Relaxed surfaces of Ba2C3 (I-43d)

Miller indices refer to the conventional cell with roughly a = 9.5 Å. A slab's termination, or an adsorbate's site, needn't be the most stable one. Unless it was free, the lattice is the bulk crystal's, which may come from another functional.

A (211) slab (24 Ba and 36 C atoms), relaxed in r2SCAN with the first 20 atoms held:
60
Lattice="8.2751 0 0 0 13.5132 0 0 0 26.9242" pbc="T T F"
Ba 5.193 9.343 11.801
Ba 1.056 10.927 11.801
Ba 2.349 3.378 12.258
Ba 6.487 3.378 12.258
C 1.058 0.393 12.485
C 5.196 6.363 12.485
C 0.321 1.296 13.006
C 4.459 5.461 13.006
C 7.954 8.839 13.46
C 3.817 11.431 13.46
C 4.459 1.689 13.687
C 0.321 5.067 13.687
Ba 2.435 7.549 13.751
Ba 6.573 12.721 13.751
C 7.217 9.742 13.982
C 3.079 10.528 13.982
C 5.196 1.689 14.73
C 1.058 5.067 14.73
Ba 2.435 0 15.123
Ba 6.573 6.757 15.123
Ba 3.107 2.034 7.819
Ba 7.244 4.723 7.819
Ba 7.767 9.96 8.396
Ba 3.629 10.31 8.396
C 6.299 7.223 8.94
C 2.161 13.047 8.94
C 5.488 8.199 9.039
C 1.351 12.071 9.039
C 5.358 3.336 9.443
C 1.22 3.421 9.443
Ba 7.877 0.789 9.78
Ba 3.739 5.968 9.78
C 1.594 8.718 9.927
C 5.731 11.552 9.927
C 4.511 2.731 10.186
C 0.374 4.026 10.186
C 2.409 8.396 10.857
C 6.546 11.874 10.857
Ba 3.859 0.059 11.228
Ba 7.996 6.698 11.228
Ba 8.068 2.594 15.731
Ba 3.931 4.163 15.731
Ba 0.85 10.028 16.427
Ba 4.987 10.242 16.427
C 2.93 7.89 16.602
C 7.067 12.38 16.602
C 3.764 6.946 16.776
C 7.901 13.324 16.776
C 2.528 1.98 17.147
C 6.665 4.777 17.147
C 6.896 8.453 17.51
C 2.759 11.817 17.51
C 2.074 3.032 17.693
C 6.212 3.725 17.693
Ba 5.253 1.003 17.794
Ba 1.115 5.754 17.794
C 7.706 7.945 18.336
C 3.568 12.325 18.336
Ba 1.269 0.35 18.971
Ba 5.407 6.406 18.971

A (211) slab (24 Ba and 36 C atoms), relaxed in r2SCAN with the first 22 atoms held:
60
Lattice="8.2751 0 0 0 13.5132 0 0 0 27.5028" pbc="T T F"
Ba 5.193 9.343 11.801
Ba 1.056 10.927 11.801
Ba 2.349 3.378 12.258
Ba 6.487 3.378 12.258
C 1.058 0.393 12.485
C 5.196 6.363 12.485
C 0.321 1.296 13.006
C 4.459 5.461 13.006
C 7.954 8.839 13.46
C 3.817 11.431 13.46
C 4.459 1.689 13.687
C 0.321 5.067 13.687
Ba 2.435 7.549 13.751
Ba 6.573 12.721 13.751
C 7.217 9.742 13.982
C 3.079 10.528 13.982
C 5.196 1.689 14.73
C 1.058 5.067 14.73
Ba 2.435 0 15.123
Ba 6.573 6.757 15.123
Ba 7.952 2.586 15.702
Ba 3.814 4.17 15.702
Ba 7.035 4.373 8.028
Ba 7.837 9.529 8.152
Ba 3.745 9.959 8.446
C 1.365 11.645 8.663
C 6.188 6.908 8.776
C 5.652 7.947 9.285
C 2.215 12.297 9.33
C 5.653 2.266 9.585
Ba 8.111 0.537 9.69
C 0.742 3.288 9.815
Ba 3.567 5.908 9.791
C 6.063 11.399 9.805
C 4.86 3.217 9.858
C 1.608 8.621 9.913
C 0.778 4.539 10.034
C 2.451 8.447 10.858
C 6.489 11.915 10.886
Ba 4.015 0.158 10.95
Ba 7.952 6.845 11.214
Ba 0.863 10.037 16.293
Ba 5.017 10.154 16.407
C 3.772 7.261 16.463
C 7.22 12.258 16.648
C 7.92 13.314 16.599
C 2.597 1.998 17.156
C 6.541 4.781 17.249
C 3.09 7.815 17.394
C 7.081 8.349 17.433
C 3.339 12.253 17.561
Ba 5.166 0.885 17.719
C 1.824 2.869 17.658
C 6.027 3.712 17.689
Ba 1.057 5.696 17.791
C 2.694 11.278 18.081
C 7.973 8.178 18.322
Ba 1.206 0.156 18.91
Ba 5.433 6.658 19.027
Ba 1.951 9.141 19.771

A (321) slab (40 Ba and 60 C atoms), relaxed in r2SCAN with the first 45 atoms held:
100
Lattice="8.2751 0 0 -2.7584 20.6418 0 0 0 29.7663" pbc="T T F"
C 6.575 9.301 12.223
C 1.058 15.79 12.179
C 4.459 14.032 12.371
C -2.437 19.193 12.371
C 0.321 14.805 12.52
Ba 5.193 6.681 12.708
Ba 3.814 17.002 12.708
C 5.196 3.626 12.817
Ba 3.814 10.885 12.928
Ba 1.056 8.236 13.008
C 1.7 19.45 13.114
C 4.459 2.641 13.158
C 0.321 2.126 13.753
C 2.437 19.253 14.138
C -0.321 5.872 14.243
C 1.058 11.033 14.243
Ba -0.323 17.52 14.205
Ba 2.435 4.55 14.284
Ba -1.788 14.007 14.584
Ba 2.349 14.007 14.584
C 3.817 8.417 14.732
C 1.058 1.929 14.776
C 7.217 6.66 14.925
C 0.321 11.821 14.925
C 3.079 7.432 15.074
Ba 6.573 9.63 15.262
Ba 5.193 19.95 15.262
C 5.196 16.895 15.371
Ba 6.573 3.513 15.482
Ba 3.814 0.864 15.561
C 4.459 12.078 15.668
C 4.459 15.91 15.712
C 0.321 15.396 16.306
C 5.196 11.881 16.692
C 3.817 3.661 16.796
Ba 2.435 10.148 16.759
Ba 2.435 17.82 16.838
C -0.321 19.142 16.796
Ba 0.97 6.635 17.138
Ba 5.108 6.635 17.138
C 6.575 1.045 17.286
C 1.058 15.199 17.33
C 3.079 4.449 17.479
C -1.058 19.93 17.479
C 5.838 0.06 17.627
Ba 7.093 2.601 8.124
Ba 5.21 19.13 9.08
C 5.748 0.252 9.165
C 6.239 5.037 9.307
Ba -0.439 7.915 9.458
C 4.96 1.139 9.629
Ba 3.68 8.204 9.558
C 3.195 17.054 9.616
C 0.765 1.128 9.665
C 4.241 16.35 9.68
C 5.601 5.999 9.838
C 0.85 2.327 10.083
Ba 3.637 3.724 10.15
Ba 2.734 13.995 10.114
Ba 1.158 18.761 10.212
Ba -1.46 15.592 10.396
C 1.483 9.893 10.495
C 2.195 10.941 10.524
C 1.644 6.442 10.725
C 5.782 9.214 11.228
Ba -0.311 4.378 11.648
C 2.453 6.004 11.612
Ba -0.42 11.82 11.689
C -1.716 18.416 11.651
C 5.413 13.39 11.837
Ba 6.55 0.748 12.036
Ba 2.282 0.72 12.117
Ba 1.13 2.225 17.731
Ba -0.301 12.613 17.8
C 7.103 4.814 17.966
C -1.082 8.709 17.965
Ba -1.694 16.839 18.023
Ba 3.887 14.074 18.119
C -0.286 9.676 18.168
C -0.252 4.508 18.787
C 3.326 8.349 18.851
Ba 5.42 2.88 19.177
C 2.67 11.637 19.178
C 2.751 7.398 19.458
Ba 5.224 10.479 19.505
C 3.729 16.669 19.53
C 1.87 12.487 19.675
C -1.682 14.426 19.697
C 3.136 17.761 19.797
Ba 0.881 19.765 19.827
Ba 5.108 20.177 19.861
C 6.102 13.292 19.979
C 2.918 2.023 20.317
C 1.795 1.445 20.407
Ba 1.987 4.762 20.388
Ba 1.135 15.247 20.373
Ba 1.21 9.632 20.547
C -1.477 18.226 20.759
C -0.524 17.41 20.939
Ba 5.397 15.948 21.661

A (111) slab (32 Ba and 48 C atoms), relaxed in r2SCAN with the first 37 atoms held:
80
Lattice="13.5132 0 0 6.7566 11.7028 0 0 0 28.1269" pbc="T T F"
Ba 0 0 11.952
Ba 4.17 1.493 12.038
Ba 10.135 2.865 12.038
C 12.217 5.103 12.04
Ba 5.965 7.345 12.038
C 16.498 8.029 12.04
C 11.824 10.274 12.04
C 7.15 1.723 12.682
C 4.674 4.649 12.682
C 8.446 5.33 12.682
Ba 13.513 7.802 13.331
C 8.053 1.202 13.419
Ba 14.305 3.444 13.417
C 3.771 4.128 13.419
C 8.446 6.373 13.419
Ba 9.343 9.295 13.417
Ba 16.892 10.667 13.417
C 2.082 0.748 14.061
C 11.824 1.429 14.061
C 6.363 9.525 14.061
Ba 6.757 3.901 14.71
C 2.985 0.227 14.798
C 11.824 2.472 14.798
Ba 10.927 5.394 14.796
Ba 16.892 6.766 14.796
C 5.461 9.004 14.798
Ba 12.721 11.245 14.796
C 13.906 5.624 15.44
C 11.431 8.55 15.44
C 15.202 9.231 15.44
Ba 0 0 16.089
Ba 9.343 1.493 16.175
Ba 3.378 2.865 16.175
C 14.809 5.103 16.177
Ba 7.549 7.345 16.175
C 10.528 8.029 16.177
C 15.202 10.274 16.177
Ba 8.928 1.849 7.808
Ba 3.894 3.047 7.808
Ba 7.448 6.807 7.808
C 6.303 1.573 8.812
C 9 4.672 8.812
C 4.967 5.458 8.812
C 5.238 1.033 9.257
C 10 4.02 9.257
C 5.032 6.65 9.257
Ba 12.842 3.116 9.376
Ba 17.907 9.563 9.376
Ba 9.791 10.726 9.376
C 10.042 0.541 10.115
C 2.204 2.736 10.115
C 8.024 8.427 10.115
C 11.294 0.712 10.305
C 1.726 1.566 10.305
C 7.25 9.425 10.305
Ba 6.757 3.901 10.55
Ba 16.108 5.586 10.59
Ba 10.297 6.663 10.59
Ba 14.135 11.157 10.59
C 13.326 5.304 11.451
C 15.77 8.889 11.451
C 11.444 9.213 11.451
C 6.508 1.866 16.734
C 8.643 4.703 16.734
C 5.119 5.133 16.734
C 5.572 1.196 17.255
C 9.691 4.228 17.255
C 5.006 6.279 17.255
Ba 13.513 7.802 17.297
Ba 12.571 3.717 17.781
Ba 17.522 9.029 17.781
Ba 10.446 10.66 17.781
C 11.251 0.072 18.028
C 1.193 1.924 18.028
C 7.826 9.707 18.028
C 2.066 1.128 18.469
C 11.503 1.225 18.469
C 6.701 9.349 18.469
Ba 6.757 3.901 18.586
Ba 0 0 19.951

A (310) slab (32 Ba and 48 C atoms), relaxed in r2SCAN with the first 35 atoms held:
80
Lattice="9.5553 0 0 -4.7776 15.1082 0 0 0 27.4854" pbc="T T F"
C 4.778 14.125 11.452
Ba 5.338 5.335 11.63
C 2.389 5.867 11.803
C 0 0.228 11.855
Ba -0.56 6.398 11.984
C 5.334 8.31 12.031
C 6.61 8.31 12.031
Ba 1.829 13.952 11.984
Ba 1.829 2.667 12.078
Ba -0.56 10.222 12.078
C 4.778 1.283 12.207
C 2.389 10.752 12.259
Ba 5.338 11.284 12.432
C 4.778 2.494 12.611
C 2.389 5.464 13.015
Ba 7.727 2.313 13.141
C -1.833 12.842 13.542
C -0.556 12.842 13.542
Ba 2.949 8.263 13.943
C 7.166 5.112 14.07
C 0 8.082 14.473
Ba -4.218 14.4 14.652
C 2.389 14.932 14.825
C 0 9.293 14.877
Ba 4.218 0.354 15.006
Ba 6.606 7.908 15.006
C 0.556 2.266 15.053
C 1.833 2.266 15.053
Ba 4.218 4.178 15.1
Ba 1.829 11.732 15.1
C 4.778 10.348 15.229
C 7.166 4.708 15.281
Ba 0.56 5.241 15.454
C 4.778 11.559 15.633
C 2.389 14.529 16.036
Ba 7.714 5.181 8.072
Ba 0.634 11.19 8.556
C 4.966 5.066 8.708
Ba 2.057 5.262 8.776
C 2.033 14.679 8.848
C 4.923 6.323 8.888
Ba -0.39 1.333 9.042
Ba 4.102 12.534 9.048
C 2.304 2.566 9.123
C -0.207 7.313 9.133
Ba 6.638 8.758 9.092
Ba 5.21 2.129 9.243
C 0.998 14.047 9.204
C 2.41 1.315 9.294
C 0.085 8.423 9.698
C -1.753 11.365 9.792
C -3.014 11.547 9.868
C 7.632 3.398 10.338
Ba 2.982 8.477 10.252
C -0.807 3.879 10.748
Ba -1.768 14.108 10.742
C 2.262 11.158 11.046
Ba -1.712 11.532 16.301
C 3.905 6.639 16.392
C 2.838 7.247 16.774
C -2.799 14.218 17.02
Ba 7.798 2.06 17.074
C 4.91 2.294 17.378
C -1.604 14.246 17.453
Ba 0.346 8.458 17.813
C 0.957 11.385 17.821
C 6.94 8.121 17.937
C -2.467 9.379 17.915
C 4.574 3.351 18.009
Ba 4.254 9.325 18.028
Ba 1.933 1.799 18.079
C 0.146 4.3 18.179
Ba 6.74 5.398 18.244
Ba 4.441 13.214 18.155
C 0.092 5.558 18.344
C 2.125 11.392 18.305
Ba 0.794 14.174 18.761
Ba 2.844 5.445 19.032
C 7.983 0.368 19.435
C 9.181 0.736 19.358
